Relaxed structures: amorphous SiO2/HfO2 with an oxide layer of 75% Dy and 25% V

Each slab has the added oxide between SiO2 below and HfO2 above. Learned potentials melted, quenched and relaxed it. DFT then relaxed only its middle, for up to 12 steps.

A slab (Dy6Hf24O110Si24V2), relaxed in r2SCAN:
166
Lattice="10.5 0 0 0 10.5 0 0 0 30" pbc="T T F"
O 3.506 0.895 5.457
O 6.03 0.002 5.584
O 0.724 1.404 5.607
O 8.492 1.073 5.685
O 3.828 8.836 5.896
Si 4.524 10.298 6.12
Si 2.151 1.126 6.34
Si 7.138 0.727 6.53
Si 9.848 1.529 6.464
O 7.426 4.479 6.513
O 1.508 7.546 6.457
O 4.62 3.964 6.569
O 1.972 4.996 6.666
O 9.909 5.659 6.747
O 9.697 3.078 6.871
Si 2.565 8.672 6.94
O 6.497 2.115 7.1
Si 0.924 6.165 7.131
O 1.912 10.171 7.061
O 2.488 2.455 7.236
Si 6.124 3.7 7.172
Si 3.104 3.962 7.236
Si 8.919 4.444 7.219
O 7.571 10.186 7.713
O 4.598 0.019 7.758
O 9.974 0.565 7.777
O 3.237 8.404 8.414
Si 8.942 10.105 8.595
O 6.092 4.233 8.715
O 3.309 4.565 8.701
O 0.801 6.593 8.7
O 8.658 4.427 8.837
O 9.435 8.549 8.83
Si 4.135 9.627 9.043
Si 10.479 7.612 9.657
Si 7.327 4.543 9.753
O 8.71 0.462 9.928
O 3.293 0.159 10.003
O 5.303 9.143 10.052
Si 3.199 3.984 10.213
O 7.018 6.024 10.308
O 0.928 8.778 10.295
O 2.427 2.582 10.483
O 9.8 6.748 10.797
O 7.605 3.618 11.055
O 4.641 3.885 11.054
Si 2.662 1.089 11.158
O 2.727 5.274 11.184
Si 8.458 0.387 11.509
Si 5.912 9.387 11.547
O 6.856 0.185 11.688
O 1.308 0.393 11.722
Si 0.541 9.451 11.719
Si 6.835 6.57 11.817
O 6.901 8.17 11.824
Si 4.157 5.124 12.001
O 9.457 9.715 12.011
O 5.239 6.268 12.201
O 8.846 1.721 12.294
O 3.591 1.262 12.505
Si 8.267 3.216 12.495
O 4.796 9.485 12.742
Dy 10.15 6.185 12.756
O 0.931 8.331 12.811
O 7.837 6.044 12.922
O 9.498 4.092 13.121
O 3.747 4.644 13.527
Si 4.25 0.257 13.638
O 7.141 3.277 13.683
O 1.48 6.002 14.267
O 5.37 1.05 14.48
Si 3 5.676 14.598
O 3.719 7.123 14.714
O 3.151 10.162 14.73
Dy 1.754 8.316 14.755
Dy 5.268 3.385 14.857
O 9.346 6.8 14.852
Dy 8.248 4.697 15.048
O 7.488 9.06 15.029
O 10.237 9.426 15.193
O 6.226 5.32 15.328
Dy 5.795 7.452 15.565
V 8.834 8.189 15.679
O 3.392 4.846 15.961
Dy 6.691 0.572 16.441
O 8.214 3.089 16.54
O 1.217 0.846 16.671
O 5.216 2.367 16.737
O 5.079 9.483 16.731
V 10.498 10.198 16.832
O 7.701 7.496 16.935
O 1.829 8.943 16.905
Hf 3.248 10.338 16.933
O 8.952 0.374 16.988
O 9.918 8.259 17.188
Si 3.521 5.662 17.396
O 4.758 6.748 17.441
O 2.182 6.461 17.732
O 3.571 1.173 18.409
O 6.801 1.558 18.536
Hf 8.434 3.051 18.468
O 3.772 4.441 18.473
O 10.074 4.166 18.614
Hf 5.065 2.66 18.731
O 6.717 4.126 18.736
O 6.886 9.534 18.657
O 0.085 9.783 18.748
Hf 8.614 8.306 18.809
O 3.38 9.106 18.845
Hf 1.422 8.034 18.912
Hf 5.309 8.158 19.003
O 7.165 7.083 19.494
O 10.051 7.084 19.498
O 8.843 1.518 19.985
Hf 6.95 0.332 20.232
Hf 10.48 5.213 20.209
O 4.82 6.57 20.172
Hf 3.332 0.198 20.273
Hf 6.647 5.34 20.314
O 1.831 6.582 20.274
Hf 0.007 0.411 20.41
O 1.694 1.339 20.372
O 5.11 1.361 20.401
Hf 3.265 5.226 20.37
O 8.545 4.464 20.727
O 1.594 9.281 20.735
O 5.225 9.323 20.708
O 8.607 9.434 20.673
O 5.043 4.032 20.754
O 1.608 4.085 20.784
O 3.357 0.011 22.411
O 6.861 0.011 22.413
O 10.362 0.013 22.407
O 3.348 5.262 22.404
O 6.853 5.261 22.4
O 10.363 5.261 22.404
O 3.36 2.735 22.604
O 6.864 2.736 22.601
O 10.363 2.735 22.606
O 3.356 7.986 22.605
O 6.857 7.985 22.596
O 10.356 7.987 22.599
Hf 8.614 3.85 22.888
Hf 1.611 3.852 22.892
Hf 5.11 3.851 22.886
Hf 1.606 9.103 22.892
Hf 5.108 9.103 22.895
Hf 8.608 9.103 22.891
Hf 3.362 1.266 23.995
Hf 6.863 1.268 23.995
Hf 10.362 1.264 23.995
Hf 3.354 6.513 23.989
Hf 6.855 6.515 23.984
Hf 10.356 6.517 23.989
O 1.613 2.415 24.422
O 5.114 2.415 24.415
O 8.612 2.416 24.422
O 1.607 5.223 24.366
O 5.103 5.222 24.354
O 8.607 5.225 24.355
O 1.603 7.665 24.419
O 5.108 7.663 24.417
O 8.604 7.665 24.416
O 1.609 10.472 24.367
O 5.111 10.473 24.368
O 8.616 10.472 24.365

A slab (Dy6Hf24O110Si24V2), relaxed in r2SCAN:
166
Lattice="10.5 0 0 0 10.5 0 0 0 29" pbc="T T F"
O 4.682 3.587 5.047
O 3.889 1.062 5.132
O 5.248 6.187 5.125
O 7.399 4.626 5.159
O 4.439 8.883 5.222
O 2.062 2.992 5.484
Si 5.783 4.693 5.543
O 0.279 1.008 5.564
O 9.86 3.636 5.736
Si 3.622 2.554 5.771
O 8.658 9.953 5.82
O 9.553 6.292 5.894
Si 5.192 7.603 5.92
Si 4.602 10.347 5.929
O 6.201 0.14 6.096
Si 0.587 2.57 6.056
Si 8.778 4.847 6.06
O 6.732 8.081 6.197
O 0.325 8.695 6.331
Si 10.162 10.208 6.361
Si 7.301 9.563 6.599
Si 10.303 7.266 6.985
O 5.727 4.439 7.135
O 4.367 7.405 7.29
O 3.867 2.398 7.39
O 4.069 10.345 7.474
O 8.222 4.952 7.606
O 1.017 6.368 7.601
O 0.714 2.523 7.672
O 10.142 0.188 7.915
O 9.318 7.638 8.229
O 7.586 9.566 8.202
Si 6.739 4.906 8.293
Si 4.22 1.172 8.416
Si 10.347 1.604 8.683
Si 4.479 6.776 8.763
O 8.9 2.258 8.869
O 3.195 5.725 8.951
O 5.96 6.154 8.965
Si 1.598 6.13 9.113
Si 8.565 8.718 9.195
O 5.571 0.984 9.281
O 3.081 1.524 9.513
O 6.933 3.843 9.51
O 4.236 7.992 9.805
O 0.471 5.201 9.857
O 0.566 1.355 10.089
Si 8.069 2.862 10.106
O 1.68 7.433 10.082
O 7.573 7.935 10.201
O 9.558 9.512 10.238
O 2.436 9.848 10.492
Si 2.05 0.895 10.552
Si 2.894 8.327 10.678
Si 5.862 1.241 10.872
O 7.443 1.625 10.955
O 9.119 3.633 11.076
Si 10.047 5.002 11.206
O 5.033 2.486 11.403
O 8.945 6.19 11.503
Si 7.882 7.422 11.703
Si 9.908 9.54 11.856
O 5.497 10.467 11.911
O 2.069 1.476 12.062
O 3.417 8.043 12.198
O 0.709 8.753 12.301
O 0.522 4.577 12.393
O 6.456 7.285 12.451
O 8.579 8.712 12.511
O 9.748 0.477 12.642
Hf 5.256 8.784 13.021
Dy 3.898 2.037 13.051
Dy 0.378 2.592 13.175
Dy 1.806 7.582 13.792
O 9.999 6.585 13.953
O 2.29 3.165 14.227
O 4.802 3.685 14.323
Dy 8.344 10.31 14.329
O 3.695 9.071 14.524
O 2.919 5.783 14.593
O 6.385 9.264 14.581
O 4.632 1.006 14.871
O 9.678 3.774 14.86
Si 3.311 4.284 14.884
V 9.593 5.541 15.125
O 7.388 1.679 15.242
O 10.104 1.149 15.412
O 0.934 8.749 15.352
Si 3.866 10.259 15.609
Hf 5.642 2.543 15.835
O 8.077 5.941 15.803
O 8.665 9.032 16.035
O 2.45 0.458 16.069
O 0.268 6.072 16.333
Hf 8.835 2.64 16.503
O 3.678 3.857 16.453
V 0.815 0.723 16.619
O 7.028 3.709 16.733
Hf 10.331 8.231 16.77
Dy 6.643 8.755 16.869
O 4.692 9.934 16.966
O 6.007 6.809 17.45
O 0.741 2.107 17.558
O 5.01 1.934 17.702
Hf 7.384 5.387 17.746
O 0.271 10.041 17.689
O 8.367 1.32 17.852
O 9.305 4.19 17.87
O 8.949 6.785 18.061
O 1.168 7.441 18.279
Hf 3.892 3.538 18.404
Hf 0.348 5.529 18.354
O 1.937 4.325 18.723
O 8.003 9.104 18.744
O 5.289 4.828 18.779
Hf 4.675 0.196 19.012
O 5.409 8.802 19.052
Hf 5.098 6.899 19.387
Hf 8.414 0.365 19.508
O 2.918 9.857 19.493
O 3.304 1.994 19.686
Dy 1.213 2.532 19.82
Hf 8.731 7.603 19.891
Hf 1.742 8.362 20.001
O 6.511 0.719 20.057
O 6.942 6.414 20.059
O 3.207 6.835 20.129
O 10.171 1.084 20.204
O 10.164 6.011 20.174
O 10.281 8.727 20.187
O 1.451 4.575 21.792
O 4.95 4.574 21.792
O 8.445 4.576 21.795
O 1.461 9.825 21.789
O 4.962 9.824 21.793
O 8.456 9.826 21.789
O 1.453 1.854 21.982
O 4.955 1.853 21.989
O 8.454 1.857 21.986
O 1.455 7.103 21.986
O 4.957 7.104 21.988
O 8.456 7.104 21.987
Hf 3.204 0.74 22.272
Hf 6.705 0.74 22.275
Hf 10.204 0.741 22.268
Hf 3.205 5.99 22.273
Hf 6.704 5.989 22.276
Hf 10.204 5.99 22.275
Hf 1.451 3.325 23.375
Hf 4.951 3.328 23.378
Hf 8.451 3.326 23.379
Hf 1.458 8.578 23.374
Hf 4.959 8.577 23.379
Hf 8.458 8.577 23.376
O 3.2 4.625 23.75
O 10.196 4.622 23.749
O 3.209 9.876 23.75
O 10.207 9.873 23.741
O 3.199 2.182 23.798
O 6.703 2.179 23.803
O 10.203 2.179 23.799
O 6.694 4.622 23.753
O 3.206 7.434 23.798
O 6.708 7.43 23.804
O 10.208 7.431 23.802
O 6.71 9.873 23.752

A slab (Dy6Hf24O110Si24V2), relaxed in r2SCAN:
166
Lattice="10.5 0 0 0 10.5 0 0 0 29" pbc="T T F"
O 6.951 3.549 5.023
O 6.337 0.711 5.093
O 8.089 6.135 5.349
O 4.456 2.57 5.394
O 9.718 8.455 5.406
Si 6.037 2.273 5.535
O 7.079 8.586 5.575
O 1.895 8.942 5.558
O 0.237 0.528 5.7
Si 8.378 7.651 5.941
O 2.039 2.406 6.03
Si 7.242 4.876 5.996
Si 0.393 9.435 5.999
Si 6.135 9.835 6.015
O 3.613 6.975 6.085
O 4.548 9.423 6.065
O 5.799 5.492 6.389
Si 3.227 8.515 6.412
O 9.952 2.892 6.521
Si 0.662 1.818 6.606
Si 3.451 2.865 6.65
O 3.433 4.455 6.932
Si 4.321 5.8 6.955
O 6.229 2.314 7.133
O 8.01 4.345 7.34
O 8.595 7.397 7.529
O 6.647 10.227 7.512
O 0.296 9.447 7.612
Si 8.977 3.139 7.804
O 2.76 8.645 7.987
Si 6.831 1.205 8.133
O 3.767 2.085 8.067
O 0.946 1.65 8.217
O 8.358 1.677 8.235
O 4.397 6.359 8.452
Si 1.286 8.733 8.674
O 0.512 7.299 8.851
Si 9.373 7.303 8.932
O 9.874 3.564 9.07
O 5.881 1.281 9.454
Si 4.295 1.676 9.544
Si 0.41 2.413 9.551
O 9.046 5.957 9.771
O 8.74 8.533 9.798
Si 4.505 6.081 10.042
O 3.369 0.53 10.194
O 1.499 9.291 10.172
O 10.071 1.359 10.422
O 1.583 3.139 10.356
O 5.763 5.07 10.427
O 3.106 5.357 10.383
O 4.144 2.956 10.501
Si 2.878 3.867 10.925
O 4.742 7.39 10.983
Si 2.398 10.197 11.199
Si 9.277 5.737 11.36
Si 8.453 8.595 11.39
O 8.062 4.652 11.793
O 6.885 8.652 11.829
Si 10.149 0.703 11.894
Si 6.435 4.819 11.889
O 9.038 7.213 12.043
O 9.248 9.861 11.958
O 1.252 0.451 12.1
O 10.487 5.02 12.104
Si 5.671 7.661 12.32
O 3.279 9.53 12.332
O 2.94 3.978 12.491
O 6.253 6.193 12.707
O 5.975 3.591 12.826
O 9.603 1.693 12.987
Dy 9.473 3.677 13.495
O 5.096 8.132 13.759
Si 2.48 4.218 13.986
O 1.216 3.194 14.224
Dy 3.866 9.731 14.293
O 1.995 5.704 14.379
O 10.169 8.977 14.461
Hf 5.65 3.145 14.699
O 7.664 10.095 14.826
O 3.737 3.693 14.923
O 5.005 1.162 14.956
O 8.72 6.944 15.201
V 8.584 8.716 15.164
O 7.648 3.026 15.257
O 6.027 5.271 15.45
Dy 0.531 6.758 15.374
O 2.13 1.031 15.52
O 2.121 8.772 15.572
O 10.002 4.543 15.677
Hf 0.649 10.238 15.724
O 6.64 8.146 15.972
O 9.947 1.366 16.114
Hf 0.654 2.939 16.147
V 5.616 6.82 16.116
Dy 7.768 1.166 16.635
Hf 3.765 1.64 16.69
Dy 8.029 4.853 16.654
O 4.079 7.141 16.828
O 9.143 9.188 16.766
O 5.472 2.832 17.033
O 2.382 3.103 17.151
O 3.996 10.204 17.269
O 1.245 6.99 17.518
Hf 2.603 8.551 17.642
O 6.427 6.44 17.679
O 1.13 10.019 17.667
O 6.723 10.019 17.804
O 9.002 6.366 18.05
Hf 7.688 8.168 18.118
O 0.118 3.359 18.153
O 7.816 3.245 18.256
O 9.043 0.897 18.741
O 3.812 1.791 18.889
Hf 2.189 3.239 19.126
Hf 5.556 3.151 19.091
O 3.84 4.424 19.124
Hf 5.209 10.122 19.111
Hf 0.102 6.73 19.168
O 3.883 8.508 19.21
Dy 4.803 6.422 19.258
O 9.225 8.518 19.35
Hf 10.48 10.118 19.315
Hf 9.323 2.7 19.405
O 1.23 8.413 19.726
O 6.4 8.373 19.695
O 6.281 1.362 19.777
O 1 1.491 19.793
O 6.339 4.868 19.821
O 1.168 5.006 19.782
O 5.119 3.149 21.389
O 10.37 3.149 21.383
O 5.119 6.649 21.39
O 10.37 6.65 21.384
O 5.12 10.148 21.389
O 10.37 10.148 21.385
O 2.397 3.144 21.585
O 7.645 3.144 21.585
O 2.397 6.644 21.583
O 7.646 6.645 21.584
O 2.398 10.144 21.581
O 7.648 10.143 21.585
Hf 1.285 1.394 21.868
Hf 6.534 1.393 21.874
Hf 1.285 4.894 21.868
Hf 6.533 4.894 21.873
Hf 1.284 8.394 21.867
Hf 6.534 8.394 21.873
Hf 3.87 3.143 22.974
Hf 9.122 3.143 22.969
Hf 3.869 6.643 22.973
Hf 9.121 6.644 22.97
Hf 3.869 10.143 22.972
Hf 9.122 10.142 22.971
O 5.165 1.396 23.346
O 10.417 1.398 23.341
O 5.166 4.896 23.347
O 10.417 4.895 23.34
O 5.165 8.397 23.347
O 10.418 8.397 23.342
O 2.725 1.394 23.396
O 7.977 1.393 23.397
O 2.724 4.895 23.395
O 7.977 4.894 23.395
O 2.724 8.394 23.395
O 7.976 8.393 23.398

A slab (Dy6Hf24O110Si24V2), relaxed in r2SCAN:
166
Lattice="10.5 0 0 0 10.5 0 0 0 30" pbc="T T F"
O 7.549 8.555 5.467
O 9.002 6.321 5.648
O 10.416 8.448 5.603
O 5.518 10.246 5.811
O 6.22 2.295 5.998
Si 8.935 7.883 6.008
O 3.552 1.296 6.108
O 8.865 1.651 6.191
O 2.268 9.375 6.22
O 0.997 1.225 6.337
O 2.024 6.709 6.26
O 0.493 4.634 6.406
Si 5.123 1.172 6.488
O 8.237 4.099 6.458
Si 1.264 8.144 6.507
Si 6.49 9.203 6.545
Si 2.34 0.419 6.742
Si 7.66 2.62 6.71
Si 9.44 5.14 6.676
Si 1.809 5.321 7.127
Si 10.136 1.412 7.161
O 3.163 4.462 7.429
O 5.609 8.139 7.401
O 8.773 8.165 7.616
O 7.305 10.165 7.594
O 9.89 0.076 8.04
O 5.156 1.197 8.126
O 0.75 8.021 8.056
O 10.246 2.674 8.19
O 9.471 5.821 8.154
O 7.465 2.416 8.314
Si 8.641 9.618 8.318
O 2.434 0.303 8.352
O 1.423 5.681 8.68
O 5.323 3.706 8.826
Si 4.047 4.688 8.821
O 4.529 6.225 8.832
Si 0.167 6.698 8.852
Si 5.025 7.752 8.877
Si 6.013 2.256 9.023
O 3.753 8.69 9.293
Si 2.774 9.929 9.654
Si 10.488 2.709 9.783
O 8.446 9.433 9.89
O 6.218 7.931 9.959
O 3.247 4.368 10.196
O 10.224 7.104 10.303
O 9.191 1.924 10.378
O 10.381 4.215 10.369
O 1.344 9.573 10.429
O 1.282 1.971 10.467
O 6.093 1.807 10.578
O 3.483 0.485 10.669
Si 7.301 8.749 10.834
Si 2.464 1.424 11.515
O 6.6 9.933 11.626
Si 3.119 4.276 11.824
Si 9.687 7.274 11.808
O 8.154 7.775 11.813
Si 0.678 9.852 11.9
Si 6.275 0.984 12.005
Si 9.156 1.837 11.963
Si 0.058 4.483 11.971
O 3.146 2.672 12.201
O 9.809 0.321 12.302
O 1.601 4.718 12.287
O 0.216 8.396 12.418
O 9.772 5.805 12.491
O 1.762 0.365 12.604
O 7.718 1.632 12.622
O 9.936 3.102 12.639
O 4.145 5.096 12.677
O 5.24 0.995 13.181
O 5.499 7.779 14.199
V 9.056 0.202 14.261
O 10.122 9.497 14.598
O 7.549 10.22 14.642
Dy 4.239 5.808 14.735
O 8.187 7.446 14.954
O 9.71 1.499 15.17
Dy 5.323 10.473 15.155
V 6.594 7.515 15.443
O 3.304 0.492 15.656
Dy 1.232 0.016 15.824
O 2.974 6.973 15.904
O 6.053 5.943 16.038
O 3.437 4.396 16.282
O 0.658 5.237 16.449
O 5.79 1.573 16.544
Dy 9.711 6.961 16.525
O 8.516 5.08 16.553
O 6.205 8.796 16.562
Dy 9.892 3.41 16.659
O 0.819 8.686 16.844
Dy 3.704 2.337 16.873
O 1.379 1.863 16.969
Hf 2.353 5.803 17.292
Hf 7.024 5.152 17.853
O 8.037 3.09 18.015
O 7.981 7.177 18.037
Hf 6.657 1.621 18.438
O 5.491 3.51 18.431
O 7.743 10.38 18.371
O 10.381 0.006 18.542
O 5.222 10.393 18.529
O 5.554 6.776 18.62
O 0.022 6.907 18.619
O 0.077 3.289 18.705
Hf 6.528 8.656 18.664
O 2.708 7.502 18.776
Hf 1.063 8.664 18.806
Hf 1.132 1.549 18.968
O 3.109 2.081 19.096
O 3.125 5.014 19.179
O 2.238 10.228 19.506
O 7.905 5.134 19.694
Hf 4.261 3.558 20.023
Hf 4.14 6.753 19.985
Hf 9.11 6.826 20.034
Hf 4.081 0.047 20.089
Hf 9.105 3.463 20.058
Hf 8.966 10.409 20.058
O 7.929 1.7 20.178
O 7.848 8.609 20.225
O 5.213 1.703 20.543
O 4.979 8.678 20.453
O 10.398 8.681 20.54
O 10.457 1.628 20.627
O 5.223 5.174 20.687
O 10.223 5.166 20.667
O 3.945 3.424 22.227
O 9.197 3.427 22.218
O 3.946 6.921 22.227
O 9.197 6.919 22.217
O 3.95 10.42 22.225
O 9.201 10.419 22.217
O 1.225 3.415 22.419
O 6.472 3.419 22.422
O 1.225 6.915 22.421
O 6.474 6.918 22.423
O 1.227 10.416 22.416
O 6.475 10.418 22.418
Hf 0.115 1.665 22.701
Hf 5.362 1.668 22.711
Hf 0.111 5.166 22.704
Hf 5.36 5.169 22.712
Hf 0.114 8.664 22.702
Hf 5.363 8.669 22.71
Hf 2.695 3.414 23.811
Hf 7.95 3.419 23.805
Hf 2.697 6.914 23.811
Hf 7.951 6.917 23.806
Hf 2.697 10.415 23.809
Hf 7.951 10.417 23.803
O 1.55 1.663 24.233
O 3.993 1.668 24.183
O 6.805 1.667 24.232
O 9.245 1.671 24.171
O 1.549 5.163 24.234
O 3.99 5.169 24.186
O 6.803 5.168 24.235
O 9.243 5.171 24.178
O 1.55 8.666 24.233
O 3.992 8.667 24.182
O 6.804 8.67 24.233
O 9.245 8.667 24.173

A slab (Dy6Hf24O110Si24V2), relaxed in r2SCAN:
166
Lattice="10.5 0 0 0 10.5 0 0 0 29" pbc="T T F"
O 5.884 4.93 5.174
O 6.747 2.186 5.26
O 7.482 9.965 5.326
O 4.007 6.961 5.459
O 6.456 7.503 5.472
O 4.28 2.982 5.623
O 2.395 1.121 5.742
O 2.08 8.963 5.666
Si 5.82 3.424 5.83
O 1.711 3.65 5.826
O 1.597 6.34 5.796
Si 5.43 6.338 5.902
Si 7.099 0.85 6.127
Si 2.645 7.499 6.148
Si 7.484 8.54 6.138
O 9.919 5.189 6.245
O 8.898 7.745 6.185
Si 2.865 2.581 6.263
Si 1.023 4.974 6.437
Si 1.762 10.338 6.497
O 0.201 0.15 6.826
O 5.765 0.5 7.026
O 8.332 1.097 7.146
Si 9.241 6.435 7.075
O 6.34 3.605 7.371
O 5.428 6.012 7.517
O 7.07 8.876 7.686
O 7.943 5.783 7.766
O 2.886 7.628 7.753
O 3.097 2.569 7.862
O 2.472 10.2 7.941
Si 9.657 0.679 7.957
O 1.308 4.886 8.039
Si 6.574 5.019 8.153
O 10.321 6.966 8.196
Si 6.027 9.979 8.277
Si 3.154 8.936 8.675
O 10.076 2.051 8.751
O 4.735 9.194 8.805
Si 0.411 5.739 9.096
O 9.519 10.002 9.081
O 6.72 0.374 9.389
Si 2.83 2.643 9.508
O 9.768 4.644 9.491
O 6.604 4.878 9.726
Si 10.334 3.163 9.863
O 1.424 3.277 10.005
O 3.93 3.612 10.21
O 2.723 8.593 10.198
O 2.775 1.226 10.331
O 1.02 6.324 10.446
Si 9.715 9.775 10.679
Si 6.914 0.568 10.962
O 0.46 0.18 11.113
O 7.101 2.147 11.189
O 9.604 2.81 11.243
Si 6.705 5.616 11.166
O 7.154 7.136 11.298
O 9.973 8.264 11.254
O 8.29 10.225 11.389
Si 1.855 0.845 11.649
Si 4.049 4.263 11.727
O 5.207 5.404 11.768
Si 0.432 7.056 11.774
Si 2.977 8.574 11.782
O 5.768 10.368 11.774
Si 8.175 3.063 11.93
O 7.811 4.658 11.975
O 2.728 4.891 12.337
O 2.633 10.065 12.383
O 1.814 7.648 12.507
O 4.305 8.215 12.609
O 4.603 3.116 12.741
Dy 6.468 8.601 12.674
O 1.603 1.906 12.775
O 10.398 6.071 12.922
O 8.248 2.867 13.493
Hf 9.242 4.846 14.245
Dy 2.014 5.741 14.161
O 6.441 0.17 14.388
V 4.487 2.755 14.449
O 3.87 1.222 14.491
Dy 3.276 9.455 14.588
O 0.53 4.306 14.751
Dy 1.321 2.135 14.932
O 8.663 6.478 15.022
O 6.394 8.14 15.004
O 6.004 2.804 15.11
O 9.875 1.49 15.253
Hf 7.954 1.795 15.255
O 3.268 3.763 15.35
O 2.862 7.404 15.481
V 6.321 9.64 15.727
O 2.033 0.135 15.787
O 8.419 3.757 15.818
O 8.079 10.298 16.043
O 4.633 9.828 16.316
Dy 8.109 7.195 16.941
O 1.804 5.398 17.311
O 4.433 2.074 17.38
O 1.851 2.168 17.384
O 4.294 5.555 17.434
Hf 3.128 0.427 17.496
O 6.815 5.467 17.469
Hf 2.937 7.043 17.491
O 7.431 1.881 17.551
Hf 3.267 3.808 17.624
O 6.798 9.012 17.559
O 2.256 9.017 17.745
Hf 8.224 4.017 17.761
O 9.304 5.714 17.856
Hf 8.384 10.417 18.017
O 9.55 8.646 18.083
O 9.864 3.349 18.746
O 10.086 0.476 18.84
O 4.658 0.187 19.006
Hf 5.789 2.018 18.953
Dy 0.479 5.372 19.023
Hf 5.645 5.593 19.038
O 4.399 7.428 18.982
Hf 0.753 9.132 19.047
Hf 0.789 2.072 19.11
O 4.631 3.754 19.183
Hf 5.653 8.929 19.204
O 1.591 7.275 19.433
O 2.006 0.342 19.488
O 1.994 3.729 19.512
O 7.093 3.77 19.533
O 7.152 0.215 19.596
O 6.962 7.257 19.591
O 0.7 2.032 21.203
O 5.951 2.03 21.205
O 0.696 5.52 21.213
O 5.947 5.519 21.207
O 0.698 9.018 21.203
O 5.949 9.02 21.201
O 3.225 2.023 21.394
O 8.475 2.026 21.401
O 3.221 5.519 21.407
O 8.472 5.523 21.41
O 3.221 9.016 21.392
O 8.472 9.024 21.398
Hf 2.109 0.27 21.68
Hf 7.359 0.274 21.689
Hf 2.105 3.77 21.693
Hf 7.356 3.774 21.695
Hf 2.104 7.267 21.692
Hf 7.357 7.272 21.69
Hf 4.691 2.019 22.785
Hf 9.944 2.024 22.788
Hf 4.692 5.517 22.79
Hf 9.94 5.522 22.797
Hf 4.689 9.017 22.78
Hf 9.941 9.023 22.785
O 0.732 0.274 23.148
O 3.542 0.267 23.206
O 5.98 0.271 23.152
O 8.793 0.273 23.216
O 0.733 3.769 23.167
O 3.541 3.765 23.219
O 5.98 3.771 23.164
O 8.793 3.772 23.224
O 0.731 7.274 23.164
O 3.542 7.272 23.216
O 5.98 7.271 23.157
O 8.791 7.278 23.218
